Relaxed crystal structures

AgHg2GaTe4 (I-42m), relaxed in r2SCAN:
{"group": "I-42m", "cell": {"a": 6.465, "c": 12.653}, "sites": [["Ag", "2a", 0, 0, 0], ["Hg", "4d", 0, 0.5, 0.25], ["Ga", "2b", 0, 0, 0.5], ["Te", "8i", 0.2399, 0.2399, 0.3831]]}

HgCd4O5 (R-3m), relaxed in r2SCAN:
{"group": "R-3m", "cell": {"a": 3.378, "c": 43.099}, "sites": [["Hg", "3a", 0, 0, 0], ["Cd", "6c", 0, 0, 0.4069], ["Cd", "6c", 0, 0, 0.1356], ["O", "3b", 0, 0, 0.5], ["O", "6c", 0, 0, 0.0459], ["O", "6c", 0, 0, 0.2286]]}

HgIn4Sb4Te (R3m), relaxed in r2SCAN:
{"group": "R3m", "cell": {"a": 4.639, "c": 56.874}, "sites": [["Hg", "3a", 0, 0, 0], ["In", "3a", 0, 0, 0.1978], ["In", "3a", 0, 0, 0.398], ["In", "3a", 0, 0, 0.5974], ["In", "3a", 0, 0, 0.7979], ["Sb", "3a", 0, 0, 0.0484], ["Sb", "3a", 0, 0, 0.2479], ["Sb", "3a", 0, 0, 0.4481], ["Sb", "3a", 0, 0, 0.848], ["Te", "3a", 0, 0, 0.6471]]}
